Relaxed structures: R-3m PtCoO2(0001) on R-3c Al2O3(0001)

3 cells of PtCoO2(0001) on 1 of Al2O3(0001), with [10-10] along [1-210]; the film is strained by −2.6% and −2.6% in the plane and +1.2% along its normal. The learned potential PET-MAD placed the film on the substrate, for up to three pairs of terminations. DFT then relaxed up to 6 Å on each side of the interface, with the rest of the substrate held and the rest of the film rigid, and the same atoms of each slab alone.

The strained slab of R-3m PtCoO2(0001) alone (6 Co, 12 O and 6 Pt atoms), relaxed in r2SCAN+rVV10:
24
Lattice="4.7491 0 0 -2.3745 4.1128 0 0 0 24" pbc="T T F"
Pt 3.956 1.369 7.033
Pt 1.581 2.74 7.033
Pt -0.794 4.111 7.033
O 1.584 0 9.113
O -0.791 1.371 9.113
O 1.584 2.742 9.113
Co 0.001 0 10.106
Co 2.376 1.371 10.106
Co 0.001 2.742 10.106
O 0.792 1.37 11.112
O -1.583 2.741 11.112
O 0.792 4.112 11.112
Pt 0.795 1.37 13.119
Pt -1.579 2.741 13.119
Pt 0.795 4.112 13.119
O 0.802 1.37 15.087
O -1.573 2.741 15.087
O 0.802 4.112 15.087
Co -0.781 1.37 16.123
Co 1.593 2.741 16.123
Co -0.781 4.112 16.123
O 2.386 1.37 17.026
O 0.011 2.74 17.026
O -2.363 4.112 17.026

The interface (16 Al, 6 Co, 36 O and 6 Pt atoms), relaxed in r2SCAN+rVV10:
64
Lattice="4.7491 0 0 -2.3745 4.1128 0 0 0 40.96" pbc="T T F"
Al 0.001 2.742 6.539
O 3.249 0.062 6.731
O 0.804 1.268 6.732
O 3.071 2.781 6.731
Al 2.375 1.37 7.614
Al 0 0 7.878
O 1.637 0.089 8.878
O 3.853 1.371 8.879
O 1.634 2.649 8.878
Al 0 2.741 9.753
Al 2.374 1.371 10.21
O 0.727 1.482 11.055
O -1.454 2.742 11.055
O 0.727 4.001 11.055
Al 0 0 11.893
Al 0 2.742 12.376
O 1.454 0 13.214
O -0.727 1.26 13.214
O 1.647 2.853 13.214
Al 2.374 1.371 14.052
Al 0 0 14.535
O 3.102 0.111 15.373
O 0.92 1.371 15.373
O 3.102 2.631 15.373
Al 0 2.742 16.211
Al 2.374 1.371 16.694
O -0.727 1.482 17.532
O 1.454 2.742 17.532
O -0.727 4.001 17.532
Al 0 0 18.375
Al 0 2.742 18.861
O 3.279 0.015 19.693
O 0.748 1.267 19.693
O 3.098 2.833 19.693
Al 2.375 1.371 20.719
Al 2.374 4.112 20.98
O 1.59 0.065 21.821
O 3.897 1.343 21.821
O 1.636 2.702 21.821
Al -0.001 2.741 22.387
O -0.001 2.74 24.237
O 2.373 1.369 24.325
O 2.373 4.111 24.321
Co 3.174 0.015 25.245
Co 0.8 1.353 25.245
Co 3.146 2.74 25.245
O -0.791 1.373 26.267
O 1.578 2.74 26.267
O -0.791 4.108 26.267
Pt 1.58 0.001 28.253
Pt 3.954 1.366 28.253
Pt 1.585 2.74 28.253
O 3.956 1.369 30.258
O 1.581 2.74 30.258
O -0.793 4.111 30.258
Co 2.371 1.368 31.262
Co -0.003 2.739 31.262
Co 2.371 4.11 31.262
O 0.789 1.368 32.226
O 3.164 2.739 32.226
O 0.789 4.11 32.226
Pt 0.82 1.356 34.407
Pt -1.554 2.727 34.407
Pt 0.82 4.098 34.407

The strained slab of R-3m PtCoO2(0001) alone (6 Co, 12 O and 6 Pt atoms), relaxed in r2SCAN+rVV10:
24
Lattice="4.7491 0 0 -2.3745 4.1128 0 0 0 24" pbc="T T F"
O 2.372 1.367 6.937
O -0.003 2.739 6.937
O 2.371 4.109 6.937
Co 0.789 1.367 7.851
Co 3.163 2.738 7.851
Co 0.789 4.109 7.851
O 3.954 1.367 8.892
O 1.58 2.738 8.892
O -0.795 4.109 8.892
Pt 3.954 1.366 10.876
Pt 1.579 2.737 10.876
Pt -0.796 4.108 10.876
O 3.952 1.365 12.881
O 1.578 2.736 12.881
O -0.797 4.107 12.881
Co 2.368 1.365 13.886
Co -0.007 2.736 13.886
Co 2.368 4.106 13.886
O 0.786 1.364 14.85
O 3.16 2.735 14.85
O 0.786 4.106 14.85
Pt 0.817 1.352 17.03
Pt -1.558 2.723 17.03
Pt 0.817 4.094 17.03
